Relaxed structures: Pnnm RuSb2(010) on Pn-3m Cu2O(110)

4 cells of RuSb2(010) on 3 of Cu2O(110), with [100] along [1-10]; the film is strained by +0.6% and −0.7% in the plane and −0.1% along its normal. The learned potential PET-MAD placed the film on the substrate, for up to three pairs of terminations. DFT then relaxed up to 6 Å on each side of the interface, with the rest of the substrate held and the rest of the film rigid, and the same atoms of each slab alone.

The interface (96 Cu, 48 O, 28 Ru and 56 Sb atoms), relaxed in r2SCAN+rVV10:
228
Lattice="0 5.996 0 -12.7194 0 0 0 0 60.48" pbc="T T F"
Cu -10.902 3.002 7.343
Cu -6.662 3.002 7.343
Cu -2.422 3.002 7.343
O -10.474 0.005 8.025
O -6.235 0.005 8.025
O -1.995 0.005 8.025
O -12.67 3.002 7.996
O -8.43 3.002 7.996
O -4.191 3.002 7.996
Cu -9.356 1.411 8.154
Cu -5.117 1.411 8.154
Cu -0.877 1.411 8.154
Cu -9.355 4.595 8.158
Cu -5.115 4.595 8.158
Cu -0.875 4.595 8.158
Cu -11.576 0.005 9.472
Cu -7.337 0.005 9.472
Cu -3.097 0.005 9.472
Cu -11.796 2.997 9.659
Cu -7.556 2.997 9.659
Cu -3.316 2.997 9.659
O -12.669 0.005 10.972
O -8.429 0.005 10.972
O -4.189 0.005 10.972
Cu -9.479 1.518 11.015
Cu -5.24 1.518 11.015
Cu -1 1.518 11.015
O -10.566 3.004 11.039
O -6.327 3.004 11.039
O -2.087 3.004 11.039
Cu -9.476 4.486 11.01
Cu -5.236 4.486 11.01
Cu -0.996 4.486 11.01
Cu -11.659 0 12.494
Cu -7.42 0 12.494
Cu -3.18 0 12.494
Cu -11.659 2.998 12.494
Cu -7.42 2.998 12.494
Cu -3.18 2.998 12.494
O -10.6 0 13.993
O -6.36 0 13.993
O -2.12 0 13.993
Cu -9.54 1.499 13.993
Cu -5.3 1.499 13.993
Cu -1.06 1.499 13.993
O -8.48 2.998 13.993
O -4.24 2.998 13.993
O 0 2.998 13.993
Cu -9.54 4.497 13.993
Cu -5.3 4.497 13.993
Cu -1.06 4.497 13.993
Cu -11.659 0 15.492
Cu -7.42 0 15.492
Cu -3.18 0 15.492
Cu -11.659 2.998 15.492
Cu -7.42 2.998 15.492
Cu -3.18 2.998 15.492
O -8.48 0 16.991
O -4.24 0 16.991
O 0 0 16.991
Cu -9.54 1.499 16.991
Cu -5.3 1.499 16.991
Cu -1.06 1.499 16.991
O -10.6 2.998 16.991
O -6.36 2.998 16.991
O -2.12 2.998 16.991
Cu -9.54 4.497 16.991
Cu -5.3 4.497 16.991
Cu -1.06 4.497 16.991
Cu -11.659 0 18.49
Cu -7.42 0 18.49
Cu -3.18 0 18.49
Cu -11.659 2.998 18.49
Cu -7.42 2.998 18.49
Cu -3.18 2.998 18.49
O -10.6 0 19.989
O -6.36 0 19.989
O -2.12 0 19.989
Cu -9.54 1.499 19.989
Cu -5.3 1.499 19.989
Cu -1.06 1.499 19.989
O -8.48 2.998 19.989
O -4.24 2.998 19.989
O 0 2.998 19.989
Cu -9.54 4.497 19.989
Cu -5.3 4.497 19.989
Cu -1.06 4.497 19.989
Cu -11.659 0 21.488
Cu -7.42 0 21.488
Cu -3.18 0 21.488
Cu -11.659 2.998 21.488
Cu -7.42 2.998 21.488
Cu -3.18 2.998 21.488
O -8.48 0 22.987
O -4.24 0 22.987
O 0 0 22.987
Cu -9.54 1.499 22.987
Cu -5.3 1.499 22.987
Cu -1.06 1.499 22.987
O -10.6 2.998 22.987
O -6.36 2.998 22.987
O -2.12 2.998 22.987
Cu -9.54 4.497 22.987
Cu -5.3 4.497 22.987
Cu -1.06 4.497 22.987
Cu -11.659 0 24.486
Cu -7.42 0 24.486
Cu -3.18 0 24.486
Cu -11.659 2.998 24.486
Cu -7.42 2.998 24.486
Cu -3.18 2.998 24.486
O -2.086 0.02 25.93
O -10.544 5.993 25.945
Cu -9.501 1.503 25.957
Cu -5.326 1.474 25.978
Cu -1.057 1.528 25.956
O -8.435 2.995 26.001
O -4.271 2.978 25.953
O -0.011 3.019 25.97
Cu -9.486 4.499 26.001
Cu -5.33 4.489 25.97
Cu -1.056 4.509 25.965
O -6.406 5.985 26.021
Cu -11.506 2.989 27.331
Cu -11.678 0.028 27.387
Cu -7.366 2.955 27.495
Cu -3.296 2.976 27.513
Cu -3.083 5.951 27.455
Cu -7.335 5.985 27.628
O -10.286 2.917 28.635
O -0.166 0.024 28.744
Cu -5.243 4.46 28.651
Cu -1.271 1.476 28.849
Cu -9.282 4.448 28.834
Cu -1.176 4.454 28.793
Cu -5.158 1.335 28.933
O -6.213 2.858 28.902
Cu -9.474 1.33 29.049
O -4.062 5.862 28.974
O -2.329 2.976 29.073
O -8.235 5.953 29.231
Cu -11.923 0.749 30.244
Cu -6.705 0.009 30.513
Cu -3.406 5.62 30.752
Sb -12.284 3.582 30.988
Sb -6.217 3.48 31.064
Sb -2.835 3.145 31.212
Sb -9.251 3.599 31.319
Ru -4.801 1.65 32.046
Ru -10.699 1.697 32.189
Ru -7.733 1.721 32.237
Ru -0.897 1.703 32.153
Sb -12.326 5.668 33.018
Sb -2.82 0.079 33.079
Sb -9.244 5.795 33.127
Sb -6.136 5.813 33.125
Sb -4.469 2.755 34.425
Sb -10.825 2.75 34.533
Sb -1.23 2.764 34.471
Sb -7.659 2.756 34.553
Ru -6.044 4.632 35.435
Ru -2.875 4.667 35.367
Ru -12.387 4.649 35.458
Ru -9.22 4.654 35.473
Sb -10.813 0.558 36.39
Sb -7.633 0.558 36.39
Sb -4.453 0.558 36.39
Sb -1.273 0.558 36.39
Sb -12.403 3.556 37.842
Sb -9.223 3.556 37.842
Sb -6.043 3.556 37.842
Sb -2.863 3.556 37.842
Ru -10.813 1.649 38.789
Ru -7.633 1.649 38.789
Ru -4.453 1.649 38.789
Ru -1.273 1.649 38.789
Sb -12.403 5.739 39.737
Sb -9.223 5.739 39.737
Sb -6.043 5.739 39.737
Sb -2.863 5.739 39.737
Sb -10.813 2.741 41.188
Sb -7.633 2.741 41.188
Sb -4.453 2.741 41.188
Sb -1.273 2.741 41.188
Ru -12.403 4.647 42.136
Ru -9.223 4.647 42.136
Ru -6.043 4.647 42.136
Ru -2.863 4.647 42.136
Sb -10.813 0.558 43.083
Sb -7.633 0.558 43.083
Sb -4.453 0.558 43.083
Sb -1.273 0.558 43.083
Sb -12.403 3.556 44.535
Sb -9.223 3.556 44.535
Sb -6.043 3.556 44.535
Sb -2.863 3.556 44.535
Ru -10.813 1.649 45.482
Ru -7.633 1.649 45.482
Ru -4.453 1.649 45.482
Ru -1.273 1.649 45.482
Sb -12.403 5.739 46.429
Sb -9.223 5.739 46.429
Sb -6.043 5.739 46.429
Sb -2.863 5.739 46.429
Sb -10.813 2.741 47.881
Sb -7.633 2.741 47.881
Sb -4.453 2.741 47.881
Sb -1.273 2.741 47.881
Ru -12.406 4.637 48.831
Ru -9.226 4.637 48.831
Ru -6.046 4.637 48.831
Ru -2.866 4.637 48.831
Sb -10.815 0.545 49.741
Sb -7.635 0.545 49.741
Sb -4.455 0.545 49.741
Sb -1.275 0.545 49.741
Sb -12.4 3.536 51.272
Sb -9.22 3.536 51.272
Sb -6.04 3.536 51.272
Sb -2.861 3.536 51.272
Ru -10.812 1.562 52.045
Ru -7.632 1.562 52.045
Ru -4.452 1.562 52.045
Ru -1.272 1.562 52.045
Sb -12.404 5.773 53.178
Sb -9.224 5.773 53.178
Sb -6.044 5.773 53.178
Sb -2.864 5.773 53.178

The strained slab of Pnnm RuSb2(010) alone (28 Ru and 56 Sb atoms), relaxed in r2SCAN+rVV10:
84
Lattice="0 5.996 0 -12.7194 0 0 0 0 35.84" pbc="T T F"
Sb -12.403 3.48 6.87
Sb -9.223 3.48 6.87
Sb -6.044 3.48 6.871
Sb -2.864 3.48 6.869
Ru -10.813 1.682 8.024
Ru -7.634 1.682 8.024
Ru -4.453 1.681 8.024
Ru -1.274 1.682 8.024
Sb -12.405 5.697 8.79
Sb -9.225 5.697 8.79
Sb -6.045 5.698 8.79
Sb -2.865 5.697 8.79
Sb -10.815 2.73 10.294
Sb -7.635 2.73 10.294
Sb -4.455 2.73 10.294
Sb -1.275 2.73 10.294
Ru -12.405 4.622 11.225
Ru -9.225 4.622 11.225
Ru -6.045 4.622 11.225
Ru -2.865 4.622 11.225
Sb -10.815 0.521 12.174
Sb -7.636 0.521 12.174
Sb -4.456 0.521 12.174
Sb -1.276 0.521 12.174
Sb -12.405 3.519 13.625
Sb -9.225 3.519 13.625
Sb -6.045 3.519 13.625
Sb -2.866 3.519 13.625
Ru -10.815 1.613 14.572
Ru -7.636 1.613 14.572
Ru -4.456 1.613 14.572
Ru -1.276 1.613 14.572
Sb -12.405 5.702 15.52
Sb -9.225 5.702 15.52
Sb -6.045 5.702 15.52
Sb -2.866 5.702 15.52
Sb -10.815 2.704 16.971
Sb -7.636 2.704 16.971
Sb -4.456 2.704 16.971
Sb -1.276 2.704 16.971
Ru -12.405 4.611 17.919
Ru -9.225 4.611 17.919
Ru -6.045 4.611 17.919
Ru -2.866 4.611 17.919
Sb -10.815 0.521 18.866
Sb -7.636 0.521 18.866
Sb -4.456 0.521 18.866
Sb -1.276 0.521 18.866
Sb -12.405 3.519 20.318
Sb -9.225 3.519 20.318
Sb -6.045 3.519 20.318
Sb -2.866 3.519 20.318
Ru -10.815 1.613 21.265
Ru -7.636 1.613 21.265
Ru -4.456 1.613 21.265
Ru -1.276 1.613 21.265
Sb -12.405 5.702 22.213
Sb -9.225 5.702 22.213
Sb -6.045 5.702 22.213
Sb -2.866 5.702 22.213
Sb -10.815 2.704 23.664
Sb -7.636 2.704 23.664
Sb -4.456 2.704 23.664
Sb -1.276 2.704 23.664
Ru -12.408 4.6 24.614
Ru -9.229 4.6 24.614
Ru -6.049 4.6 24.614
Ru -2.869 4.6 24.614
Sb -10.817 0.509 25.524
Sb -7.637 0.509 25.524
Sb -4.457 0.509 25.524
Sb -1.278 0.509 25.524
Sb -12.403 3.499 27.055
Sb -9.223 3.499 27.055
Sb -6.043 3.499 27.055
Sb -2.863 3.499 27.055
Ru -10.814 1.526 27.828
Ru -7.634 1.526 27.828
Ru -4.455 1.526 27.828
Ru -1.275 1.526 27.828
Sb -12.406 5.737 28.961
Sb -9.226 5.737 28.961
Sb -6.047 5.737 28.961
Sb -2.867 5.737 28.961
